Relaxed surfaces of Ta68S8Cs (Cmmm)

Miller indices refer to the conventional cell with roughly a = 13.2 Å, b = 6.6 Å, c = 34.2 Å. A slab's termination, or an adsorbate's site, needn't be the most stable one. Unless it was free, the lattice is the bulk crystal's, which may come from another functional.

A (311) slab (3 Cs, 24 S and 204 Ta atoms), relaxed in r2SCAN with the first 104 atoms held:
231
Lattice="11.9153 0 0 5.4963 34.4412 0 0 0 29.7865" pbc="T T F"
Ta 13.741 14.105 12.483
Ta 6.865 26.964 12.477
Ta 16.489 31.932 12.548
Ta 8.701 2.478 12.621
Ta 6.409 7.446 12.692
Ta 4.117 12.397 12.765
S 11.449 20.893 12.752
Ta 9.157 25.242 12.753
Ta 6.866 30.232 12.827
Ta 10.993 0.781 12.9
Ta 8.701 5.771 12.974
Ta 6.409 10.761 13.048
S 4.118 15.11 13.049
Ta 11.449 23.606 13.036
Ta 9.158 28.557 13.109
Ta 6.865 33.525 13.18
Ta 10.993 4.071 13.253
Ta 8.701 9.039 13.324
Ta 13.741 21.898 13.318
Ta 6.408 14.014 13.395
Ta 11.449 26.866 13.389
Ta 1.369 2.38 13.533
Ta 9.157 31.834 13.46
Ta 10.993 7.349 13.604
Ta 8.698 12.3 13.672
S 4.118 20.796 13.658
Ta 13.741 25.148 13.666
Ta 11.449 30.134 13.739
Ta 3.661 0.683 13.812
Ta 1.369 5.674 13.886
Ta 10.993 10.663 13.959
S 8.703 15.012 13.964
Ta 4.117 23.508 13.955
Ta 13.741 28.459 14.02
Ta 11.449 33.428 14.091
Ta 3.661 3.974 14.165
Ta 13.284 8.942 14.235
Ta 6.408 21.794 14.228
Ta 10.993 13.879 14.303
Ta 16.032 26.769 14.3
Ta 5.953 2.283 14.444
Ta 13.741 31.736 14.371
Ta 3.661 7.251 14.516
Ta 13.288 12.202 14.586
S 8.703 20.698 14.573
Ta 6.409 25.047 14.578
Ta 8.244 0.586 14.724
Cs 10.993 17.806 14.724
Ta 16.033 30.037 14.651
Ta 5.953 5.576 14.797
Ta 3.661 10.566 14.87
S 13.282 14.915 14.874
Ta 8.698 23.411 14.862
Ta 6.409 28.362 14.932
Ta 16.033 33.33 15.003
Ta 8.244 3.876 15.076
Ta 5.953 8.844 15.148
Ta 10.993 21.734 15.144
Ta 3.662 13.819 15.22
Ta 8.701 26.671 15.212
Ta 6.409 31.639 15.283
Ta 10.536 2.185 15.356
Ta 8.244 7.154 15.427
Ta 5.953 12.105 15.493
S 13.282 20.601 15.483
Ta 10.993 24.95 15.489
Ta 0.913 0.488 15.636
Ta 8.701 29.939 15.562
Ta 10.536 5.479 15.709
Ta 8.244 10.465 15.782
S 5.952 14.817 15.79
Ta 13.288 23.313 15.776
Ta 10.993 28.264 15.844
Ta 8.701 33.232 15.915
Ta 0.913 3.779 15.988
Ta 10.536 8.747 16.058
Ta 8.244 13.715 16.13
Ta 3.662 21.599 16.053
Ta 13.284 26.573 16.123
Ta 10.993 31.541 16.195
Ta 3.204 2.088 16.268
Ta 12.828 7.056 16.338
Ta 10.536 12.006 16.411
S 5.952 20.503 16.398
Ta 15.576 24.851 16.4
Ta 5.496 0.391 16.547
Ta 13.284 29.841 16.474
Ta 3.204 5.381 16.62
Ta 12.828 10.371 16.694
S 10.537 14.719 16.696
Ta 5.953 23.216 16.683
Ta 15.576 28.167 16.756
Ta 13.284 33.135 16.826
Ta 5.496 3.681 16.9
Ta 3.205 8.649 16.971
Ta 12.827 13.624 17.041
Ta 8.244 21.507 16.964
Ta 5.953 26.476 17.036
Ta 15.576 31.444 17.107
Ta 7.788 1.99 17.179
Ta 5.496 6.959 17.251
Ta 3.201 11.909 17.319
S 10.537 20.406 17.305
Ta 8.244 24.757 17.312
S 12.535 22.104 8.031
Ta 12.197 24.409 8.683
S 5.085 21.795 8.913
Ta 14.701 22.713 8.947
Ta 12.351 27.432 9.119
Ta 14.593 25.751 9.204
Ta 5.034 24.289 9.393
Ta 12.484 30.636 9.448
Ta 14.645 28.967 9.554
Ta 7.264 22.578 9.835
Ta 12.473 33.911 9.802
S 9.553 21.595 9.935
Ta 5.013 27.369 9.862
Ta 14.672 32.252 9.913
Ta 7.29 25.621 10.047
Ta 6.982 2.747 10.158
Ta 9.688 24.132 10.224
Ta 5.026 30.534 10.191
Ta 9.176 1.07 10.266
Ta 7.275 28.857 10.418
Ta 7.005 6.035 10.497
Ta 11.871 22.295 10.517
Ta 16.949 33.809 10.547
Ta 9.186 4.35 10.613
Ta 9.569 27.213 10.654
Ta 6.937 9.284 10.849
Ta 7.267 32.135 10.792
Ta 11.453 2.669 10.904
S 14.225 21.176 10.917
Ta 9.179 7.654 10.962
S 7.061 14.909 11.027
Ta 9.506 30.446 11.021
Ta 6.84 12.466 11.105
Ta 11.899 25.563 11.051
Ta 1.782 0.971 11.154
Ta 11.457 5.953 11.25
Cs 5.138 17.932 11.154
Ta 14.19 23.884 11.241
Ta 9.147 10.931 11.302
Ta 11.889 28.805 11.329
Ta 9.531 33.718 11.375
Ta 1.779 4.256 11.495
Ta 4.588 22.151 11.502
Ta 11.464 9.211 11.602
Ta 14.208 27.108 11.59
Ta 11.884 32.053 11.639
Ta 4.041 2.584 11.73
Ta 9.244 13.996 11.716
S 11.549 14.89 11.742
Ta 1.781 7.558 11.839
Ta 11.518 12.364 11.815
S 6.86 21.038 11.848
Ta 4.575 25.427 11.893
Ta 14.191 30.363 11.929
Ta 6.391 0.886 11.99
Ta 4.02 5.872 12.085
Ta 6.87 23.762 12.136
Ta 1.822 10.87 12.194
Ta 4.583 28.685 12.245
Ta 6.394 4.172 12.339
Ta 14.187 33.636 12.281
Ta 4.066 9.146 12.421
Ta 9.163 22.005 12.424
Ta 10.089 0.288 17.449
Ta 5.976 29.755 17.388
Ta 7.78 5.257 17.502
Ta 5.483 10.208 17.578
S 3.225 14.601 17.647
Ta 10.504 23.146 17.597
Ta 8.326 28.05 17.649
Ta 12.851 21.587 17.742
Ta 5.97 33.042 17.732
Ta 10.09 3.563 17.798
Ta 7.768 8.517 17.843
Ta 10.564 26.375 17.88
Ta 5.501 13.472 17.963
Ta 8.327 31.356 17.997
Ta 0.478 1.875 18.083
Ta 10.077 6.821 18.13
Ta 12.798 24.658 18.131
Ta 7.782 11.747 18.207
Ta 10.591 29.656 18.229
Ta 2.833 0.192 18.348
Ta 12.4 5.147 18.427
Cs 5.166 17.534 18.389
Ta 10.065 10.072 18.453
S 7.779 14.476 18.529
S 15.083 20.624 18.471
Ta 15.142 23.188 18.524
Ta 12.82 27.968 18.478
Ta 10.582 32.943 18.583
Ta 2.832 3.468 18.698
Ta 12.377 8.401 18.744
Ta 5.5 21.726 18.65
Ta 15.096 26.312 18.777
Ta 12.826 31.269 18.827
Ta 5.086 1.802 18.936
Ta 10.08 13.385 18.893
Ta 5.476 24.647 18.946
Ta 2.82 6.762 19.064
Ta 12.35 11.567 19.06
Ta 15.092 29.564 19.113
Ta 7.327 0.103 19.175
Ta 5.377 27.91 19.225
Ta 5.092 5.076 19.292
Ta 7.333 3.371 19.528
Ta 2.767 10.018 19.454
S 12.406 14.213 19.475
Ta 15.098 32.856 19.465
Ta 5.378 31.196 19.567
Ta 5.073 8.29 19.662
Ta 2.758 13.077 19.686
Ta 9.605 1.681 19.814
Ta 11.812 0.018 19.926
Ta 7.33 6.627 19.88
Ta 5.054 11.374 20.072
Ta 9.605 4.96 20.164
Ta 7.326 9.876 20.239
Ta 11.802 3.282 20.27
Ta 9.608 8.143 20.517
Ta 7.377 12.954 20.524
S 5.019 13.863 20.526
Ta 11.829 6.525 20.618
Ta 9.642 11.203 20.909
Ta 11.932 9.695 21.03
Ta 11.888 12.549 21.34
S 9.579 13.69 21.446

A (311) slab (3 Cs, 24 S and 204 Ta atoms), relaxed in r2SCAN with the first 104 atoms held:
231
Lattice="11.9153 0 0 5.4963 34.4412 0 0 0 29.788" pbc="T T F"
Ta 7.331 13.233 12.479
Ta 12.372 26.085 12.474
Ta 10.08 31.053 12.545
Ta 2.292 1.599 12.618
Ta 11.915 6.568 12.689
S 5.04 20.015 12.743
Ta 9.62 11.519 12.757
Ta 14.663 24.367 12.751
Ta 12.372 29.353 12.823
Ta 10.08 34.344 12.897
Ta 2.292 4.893 12.971
Ta 11.915 9.882 13.044
S 9.626 14.231 13.049
Ta 5.04 22.727 13.039
Ta 14.663 27.678 13.105
Ta 4.584 3.193 13.25
Ta 12.372 32.646 13.176
Ta 2.291 8.161 13.32
Ta 7.331 21.013 13.313
Ta 11.915 13.098 13.388
Ta 5.04 25.988 13.385
Ta 6.875 1.502 13.529
Ta 14.663 30.955 13.456
Ta 4.584 6.47 13.601
Ta 2.295 11.421 13.67
S 9.626 19.917 13.658
Ta 7.332 24.266 13.662
Ta 5.04 29.256 13.735
Cs 11.915 17.025 13.809
Ta 14.663 34.246 13.809
Ta 6.875 4.795 13.882
Ta 9.62 22.63 13.947
Ta 4.583 9.785 13.955
S 2.289 14.133 13.959
Ta 7.331 27.581 14.017
Ta 16.955 32.549 14.088
Ta 9.167 3.095 14.161
Ta 6.875 8.063 14.233
Ta 11.915 20.953 14.229
Ta 4.584 13.038 14.305
Ta 9.624 25.89 14.297
Ta 11.459 1.404 14.441
Ta 7.332 30.858 14.368
Ta 9.167 6.373 14.512
Ta 6.876 11.324 14.578
S 14.204 19.82 14.568
Ta 11.915 24.169 14.574
Ta 9.623 29.158 14.647
Ta 7.332 34.148 14.721
Ta 11.459 4.697 14.794
Ta 9.167 9.684 14.867
S 6.875 14.035 14.874
Ta 14.21 22.532 14.86
Ta 11.915 27.483 14.929
Ta 9.623 32.451 15
Ta 1.835 2.998 15.072
Ta 11.459 7.965 15.143
Ta 4.584 20.818 15.138
Ta 9.167 12.934 15.215
Ta 14.207 25.792 15.208
Ta 11.915 30.76 15.28
Ta 4.127 1.306 15.353
Ta 1.835 6.274 15.423
Ta 11.459 11.225 15.496
S 6.875 19.722 15.483
Ta 4.583 24.07 15.485
Ta 14.207 29.06 15.559
Ta 11.915 34.051 15.632
Ta 4.127 4.6 15.705
Ta 1.836 9.59 15.779
S 11.459 13.938 15.781
Ta 6.876 22.435 15.768
Ta 4.584 27.386 15.841
Ta 14.207 32.354 15.911
Ta 6.419 2.9 15.984
Ta 9.167 20.726 16.049
Ta 4.128 7.868 16.056
Ta 13.75 12.842 16.126
Ta 6.875 25.695 16.121
Ta 16.499 30.663 16.191
Ta 8.711 1.209 16.264
Ta 6.419 6.178 16.335
Ta 4.124 11.128 16.404
S 11.459 19.625 16.39
Ta 9.167 23.976 16.397
Ta 6.875 28.963 16.47
Ta 16.499 33.953 16.543
Ta 8.711 4.502 16.617
Ta 6.419 9.491 16.69
S 4.13 13.84 16.696
Ta 11.459 22.336 16.686
Ta 9.167 27.287 16.752
Ta 6.875 32.256 16.823
Ta 11.003 2.802 16.896
Ta 8.71 7.77 16.967
Ta 6.419 12.708 17.035
Ta 13.75 20.623 16.959
Ta 11.459 25.597 17.031
Ta 9.167 30.565 17.103
Ta 1.379 1.111 17.176
Ta 11.003 6.079 17.247
Ta 8.714 11.03 17.317
S 4.13 19.527 17.305
Ta 13.751 23.875 17.309
S 6.13 21.174 8.04
Ta 5.812 23.5 8.683
S 10.597 20.935 8.888
Ta 8.301 21.824 8.946
Ta 5.954 26.549 9.116
Ta 8.188 24.87 9.202
Ta 10.542 23.411 9.392
Ta 6.072 29.755 9.445
Ta 8.235 28.089 9.552
Ta 12.766 21.681 9.834
Ta 6.064 33.031 9.799
S 15.062 20.673 9.936
Ta 10.52 26.486 9.86
Ta 8.262 31.371 9.909
Ta 12.801 24.736 10.048
Ta 0.574 1.869 10.154
Cs 5.277 17.426 10.249
Ta 15.179 23.235 10.228
Ta 10.533 29.655 10.189
Ta 2.768 0.191 10.262
Ta 12.78 27.976 10.416
Ta 12.512 5.157 10.494
Ta 5.456 21.44 10.522
Ta 10.54 32.93 10.544
Ta 2.777 3.473 10.609
Ta 15.073 26.331 10.652
Ta 12.448 8.407 10.847
Ta 12.773 31.256 10.788
Ta 5.044 1.791 10.9
S 7.799 20.287 10.91
Ta 2.773 6.776 10.959
S 12.57 14.022 11.041
Ta 5.485 24.679 11.04
Ta 15.012 29.565 11.018
Ta 12.342 11.585 11.093
Ta 7.288 0.092 11.151
Ta 5.049 5.074 11.246
Ta 7.787 23.002 11.239
Ta 2.744 10.055 11.302
Ta 5.48 27.925 11.325
Ta 15.038 32.839 11.372
Ta 7.286 3.377 11.492
Ta 10.094 21.25 11.487
Ta 5.056 8.334 11.599
Ta 7.796 26.228 11.587
Ta 5.475 31.173 11.637
Ta 9.547 1.705 11.726
Ta 2.836 13.114 11.713
S 5.149 14.022 11.692
Ta 7.285 6.68 11.835
Ta 5.111 11.495 11.817
S 12.367 20.159 11.854
Ta 10.082 24.546 11.889
Ta 7.782 29.485 11.927
Ta 11.897 0.008 11.987
Ta 9.526 4.995 12.082
Ta 12.373 22.883 12.128
Ta 7.324 9.998 12.19
Ta 10.088 27.805 12.242
Ta 11.9 3.294 12.335
Ta 7.778 32.757 12.278
Ta 9.572 8.268 12.416
Ta 14.667 21.122 12.424
Ta 11.482 28.877 17.384
Ta 9.176 33.85 17.445
Ta 1.372 4.377 17.498
Ta 10.989 9.328 17.573
S 8.725 13.718 17.642
Ta 4.083 22.274 17.591
Ta 13.829 27.173 17.645
Cs 6.486 16.702 17.653
Ta 6.427 20.741 17.738
Ta 11.476 32.163 17.728
Ta 3.681 2.684 17.795
Ta 1.361 7.636 17.838
Ta 4.151 25.5 17.876
Ta 11.007 12.622 17.973
Ta 13.834 30.478 17.993
Ta 5.984 0.996 18.079
Ta 3.668 5.941 18.126
Ta 6.382 23.783 18.124
Ta 13.282 10.87 18.204
Ta 16.098 28.775 18.225
Ta 13.836 33.754 18.345
Ta 5.991 4.268 18.424
Ta 3.655 9.193 18.449
S 13.295 13.584 18.525
S 8.626 19.75 18.471
Ta 8.734 22.316 18.522
Ta 6.413 27.088 18.476
Ta 10.959 20.812 18.636
Ta 16.089 32.065 18.579
Ta 8.338 2.59 18.694
Ta 5.967 7.522 18.742
Ta 8.694 25.428 18.773
Ta 6.418 30.389 18.823
Ta 10.592 0.924 18.933
Ta 3.669 12.5 18.884
Ta 10.987 23.757 18.945
Ta 8.325 5.883 19.059
Ta 5.944 10.683 19.062
Ta 8.683 28.685 19.108
Ta 10.884 27.031 19.219
Ta 6.414 33.666 19.172
Ta 10.599 4.197 19.288
Ta 8.272 9.132 19.449
Ta 0.925 2.492 19.525
S 5.998 13.339 19.47
Ta 8.688 31.978 19.461
Ta 10.882 30.317 19.564
Ta 10.581 7.406 19.658
Ta 8.27 12.196 19.684
Ta 3.196 0.802 19.81
Ta 0.923 5.745 19.876
Ta 10.899 33.58 19.922
Ta 10.559 10.483 20.069
Ta 3.197 4.08 20.16
Ta 12.833 8.993 20.234
Ta 5.394 2.403 20.267
Ta 3.197 7.265 20.512
Ta 12.877 12.078 20.52
S 10.519 12.951 20.544
Ta 5.421 5.644 20.615
Ta 3.227 10.326 20.904
Ta 5.516 8.818 21.029
Ta 5.471 11.671 21.339
S 3.168 12.815 21.438

A (110) slab (2 Cs, 16 S and 136 Ta atoms), relaxed in r2SCAN with the first 58 atoms held:
154
Lattice="7.3928 0 0 0 34.2453 0 0 0 27.4646" pbc="T T F"
Ta 2.217 1.658 11.885
Ta 2.217 4.97 11.885
Ta 2.217 8.256 11.885
Ta 2.221 11.535 11.884
S 2.215 14.263 11.886
S 2.215 19.982 11.886
Ta 2.221 22.71 11.884
Ta 2.217 25.989 11.885
Ta 2.217 29.276 11.885
Ta 2.217 32.588 11.885
Ta 0 0 12.624
Ta 0 3.309 12.624
Ta 0 6.606 12.624
Ta 0 9.938 12.624
Ta 0 13.173 12.624
Cs 0 17.123 12.624
Ta 0 21.072 12.624
Ta 0 24.307 12.624
Ta 0 27.64 12.624
Ta 0 30.936 12.624
Ta 5.175 1.658 13.363
Ta 5.175 4.97 13.363
Ta 5.176 8.256 13.363
Ta 5.172 11.535 13.363
S 5.178 14.263 13.362
S 5.178 19.982 13.362
Ta 5.172 22.71 13.363
Ta 5.176 25.989 13.363
Ta 5.175 29.276 13.363
Ta 5.175 32.588 13.363
Ta 2.958 0 14.102
Ta 2.958 3.309 14.101
Ta 2.958 6.605 14.101
Ta 2.959 9.939 14.102
Ta 2.957 13.21 14.101
Ta 2.957 21.035 14.101
Ta 2.959 24.306 14.102
Ta 2.958 27.64 14.101
Ta 2.958 30.936 14.101
Ta 0.741 1.658 14.841
Ta 0.741 4.97 14.84
Ta 0.741 8.256 14.84
Ta 0.742 11.535 14.844
S 0.74 14.263 14.838
S 0.74 19.982 14.838
Ta 0.742 22.71 14.844
Ta 0.741 25.989 14.84
Ta 0.741 29.276 14.84
Ta 0.741 32.588 14.841
Ta 5.916 0 15.579
Ta 5.916 3.309 15.579
Ta 5.916 6.606 15.579
Ta 5.916 9.936 15.579
Ta 5.916 13.204 15.579
Ta 5.916 21.041 15.579
Ta 5.916 24.31 15.579
Ta 5.916 27.64 15.579
Ta 5.916 30.936 15.579
Ta 5.975 9.743 8.382
Ta 5.919 12.637 8.388
Ta 5.919 21.608 8.388
Ta 5.975 24.503 8.382
Ta 5.897 0 8.464
Ta 5.898 3.277 8.471
Ta 5.902 6.529 8.46
Ta 5.902 27.717 8.46
Ta 5.898 30.968 8.471
S 3.638 13.809 8.735
S 3.638 20.436 8.735
Ta 3.727 8.161 8.944
Ta 3.736 11.253 8.922
Ta 3.736 22.992 8.922
Ta 3.727 26.084 8.944
Ta 3.722 1.643 8.963
Ta 3.714 4.929 8.966
Ta 3.714 29.317 8.966
Ta 3.722 32.602 8.963
Ta 1.476 9.871 9.631
Ta 1.476 24.374 9.631
Ta 1.532 0 9.675
Ta 1.525 3.278 9.668
Ta 1.528 6.601 9.672
Ta 1.498 12.945 9.724
Ta 1.498 21.3 9.724
Ta 1.528 27.645 9.672
Ta 1.525 30.968 9.668
S 6.702 14.071 10.344
S 6.702 20.175 10.344
Ta 6.657 1.643 10.429
Ta 6.667 4.938 10.432
Ta 6.667 29.307 10.432
Ta 6.657 32.602 10.429
Ta 6.642 8.2 10.454
Ta 6.639 11.383 10.471
Ta 6.639 22.863 10.471
Ta 6.642 26.045 10.454
Ta 4.414 0 11.131
Ta 4.409 3.296 11.13
Ta 4.407 6.573 11.14
Ta 4.442 13.182 11.121
Ta 4.442 21.063 11.121
Ta 4.407 27.672 11.14
Ta 4.409 30.949 11.13
Ta 4.414 9.847 11.176
Ta 4.414 24.398 11.176
Ta 3.722 1.646 16.33
Ta 3.728 4.94 16.336
Ta 3.735 8.226 16.335
Ta 3.69 11.464 16.323
S 3.682 14.193 16.332
S 3.682 20.053 16.332
Ta 3.69 22.781 16.323
Ta 3.735 26.019 16.335
Ta 3.728 29.306 16.336
Ta 3.722 32.599 16.33
Ta 1.478 0 17.044
Ta 1.474 3.287 17.035
Ta 1.473 6.557 16.999
Ta 1.462 9.805 16.961
Ta 1.462 24.44 16.961
Ta 1.473 27.688 16.999
Ta 1.474 30.959 17.035
Ta 1.449 13.084 17.108
Ta 1.449 21.162 17.108
Ta 6.608 1.649 17.79
Ta 6.584 4.948 17.797
Ta 6.612 8.194 17.825
Ta 6.612 26.051 17.825
Ta 6.584 29.297 17.797
Ta 6.608 32.596 17.79
Ta 6.743 11.289 17.898
S 6.623 13.876 17.927
S 6.623 20.369 17.927
Ta 6.743 22.957 17.898
Ta 4.427 12.85 18.4
Cs 2.009 17.123 18.423
Ta 4.427 21.395 18.4
Ta 4.417 0 18.499
Ta 4.415 3.287 18.501
Ta 4.386 6.58 18.517
Ta 4.338 9.846 18.528
Ta 4.338 24.399 18.528
Ta 4.386 27.666 18.517
Ta 4.415 30.958 18.501
Ta 2.25 1.65 18.999
Ta 2.232 4.924 18.995
Ta 2.13 8.143 19.004
Ta 2.13 26.102 19.004
Ta 2.232 29.321 18.995
Ta 2.25 32.595 18.999
Ta 2.002 11.199 19.158
Ta 2.002 23.046 19.158
S 2.385 13.595 19.501
S 2.385 20.651 19.501

A (111) slab (2 Cs, 16 S and 136 Ta atoms), relaxed in r2SCAN with the first 89 atoms held:
154
Lattice="7.3928 0 0 2.9529 34.7517 0 0 0 31.427" pbc="T T F"
Ta 5.911 7.263 12.468
Ta 8.125 12.247 12.58
S 5.168 20.822 12.56
Ta 7.387 25.209 12.566
Ta 9.605 30.231 12.684
Ta 1.476 0.503 12.801
Cs 2.953 17.879 12.801
Ta 3.694 5.526 12.918
Ta 5.912 10.548 13.036
S 8.131 14.935 13.042
Ta 5.173 23.51 13.023
Ta 7.388 28.494 13.134
Ta 9.605 33.495 13.247
Ta 1.476 3.764 13.364
Ta 3.693 8.765 13.477
Ta 2.953 21.771 13.473
Ta 5.91 13.772 13.591
Ta 5.17 26.741 13.581
Ta 7.388 31.742 13.695
Ta 6.652 2.011 13.811
Ta 1.476 7.012 13.925
Ta 3.695 11.995 14.038
S 8.131 20.571 14.015
Ta 2.953 24.958 14.023
Ta 5.17 29.98 14.14
Ta 4.434 0.251 14.257
Ta 6.652 5.274 14.374
Ta 1.476 10.293 14.491
S 3.693 14.684 14.497
Ta 8.125 23.259 14.48
Ta 2.953 28.242 14.59
Ta 5.17 33.244 14.703
Ta 4.435 3.512 14.82
Ta 6.652 8.513 14.934
Ta 5.91 21.483 14.922
Ta 1.476 13.514 15.047
Ta 8.129 26.49 15.037
Ta 2.953 31.491 15.151
Ta 2.217 1.759 15.267
Ta 4.435 6.76 15.381
Ta 6.651 11.745 15.488
S 3.693 20.32 15.469
Ta 5.912 24.706 15.479
Ta 8.128 29.729 15.596
Ta 0 0 15.713
Ta 2.217 5.023 15.831
Ta 4.434 10.046 15.948
Ta 3.695 23.007 15.939
S 6.653 14.432 15.958
Ta 5.911 27.992 16.046
Ta 8.128 32.993 16.16
Ta 7.393 3.261 16.276
Ta 2.217 8.262 16.39
Ta 8.869 21.237 16.38
Ta 4.436 13.269 16.505
Ta 3.693 26.239 16.493
Ta 5.911 31.239 16.607
Ta 5.175 1.508 16.724
Ta 7.393 6.509 16.837
Ta 2.221 11.493 16.947
S 6.653 20.067 16.93
Ta 8.869 24.458 16.936
Ta 3.694 29.477 17.053
Ta 5.911 34.5 17.17
Ta 5.175 4.772 17.287
Ta 7.393 9.793 17.404
S 2.215 14.181 17.412
Ta 6.651 22.757 17.389
Ta 8.869 27.74 17.502
Ta 3.694 32.741 17.616
Ta 2.958 3.01 17.732
Ta 5.176 8.01 17.846
Ta 4.436 20.98 17.836
Ta 7.393 12.981 17.954
Ta 6.652 25.987 17.95
Ta 8.869 30.988 18.063
Ta 0.741 1.256 18.18
Ta 2.958 6.257 18.293
Ta 5.172 11.241 18.404
S 2.215 19.816 18.385
Ta 4.434 24.203 18.391
Ta 6.652 29.226 18.509
Cs 7.393 16.873 18.626
Ta 8.869 34.249 18.626
Ta 0.741 4.52 18.743
Ta 2.221 22.505 18.847
Ta 2.959 9.543 18.861
S 5.178 13.93 18.867
Ta 4.435 27.489 18.959
S 3.531 22.351 8.087
Ta 3.933 24.623 8.812
Ta 8.884 22.834 9.29
Ta 3.79 27.569 9.492
S 6.689 21.76 9.604
Ta 8.97 25.813 9.67
Ta 6.557 24.288 10.045
Ta 3.689 30.733 10.049
Ta 8.928 29.021 10.24
Ta 4.459 22.371 10.52
Ta 6.699 27.317 10.648
Ta 3.652 33.953 10.603
Ta 8.902 32.247 10.83
S 2.227 21.171 11.116
Ta 0.669 2.462 11.17
Ta 4.457 25.586 11.232
Ta 6.73 30.502 11.232
Ta 5.929 0.747 11.393
Ta 2.227 23.848 11.569
Ta 0.667 5.736 11.718
Ta 4.449 28.779 11.739
Ta 2.888 10.811 11.785
Ta 6.701 33.75 11.8
Ta 5.916 4.012 11.959
Ta 7.387 22.004 12.045
Ta 9.57 27.026 12.116
Ta 8.098 8.991 12.18
Ta 2.991 13.67 12.289
Ta 4.447 32.006 12.261
Ta 3.735 2.26 12.371
Ta 7.368 21.077 19.145
Ta 6.635 32.496 19.058
Ta 5.937 2.738 19.206
Ta 0.775 7.715 19.314
Ta 2.954 12.752 19.386
Ta 2.224 25.756 19.36
Ta 4.388 30.749 19.514
Ta 3.68 0.982 19.597
Ta 7.464 24.007 19.634
Ta 5.927 5.979 19.743
Ta 8.115 10.905 19.859
Ta 9.604 28.99 19.914
Ta 3.686 4.239 20.139
Ta 4.361 34.004 20.072
Ta 5.904 9.161 20.204
Ta 7.465 27.288 20.159
S 8.117 13.589 20.308
Ta 9.574 32.251 20.479
Ta 1.411 2.487 20.636
Ta 7.434 30.542 20.699
Ta 3.692 7.471 20.833
Ta 5.884 12.385 20.909
Ta 6.604 0.741 21.054
Ta 1.462 5.713 21.192
Ta 7.4 33.787 21.267
Ta 3.79 10.476 21.376
Ta 6.616 4.011 21.629
Ta 4.416 2.259 21.803
Ta 1.354 8.959 21.79
S 3.65 13.005 21.815
Ta 6.585 7.155 22.073
Ta 1.451 11.926 22.135
Ta 4.409 5.376 22.377
Ta 6.413 10.139 22.632
S 6.809 12.424 23.335
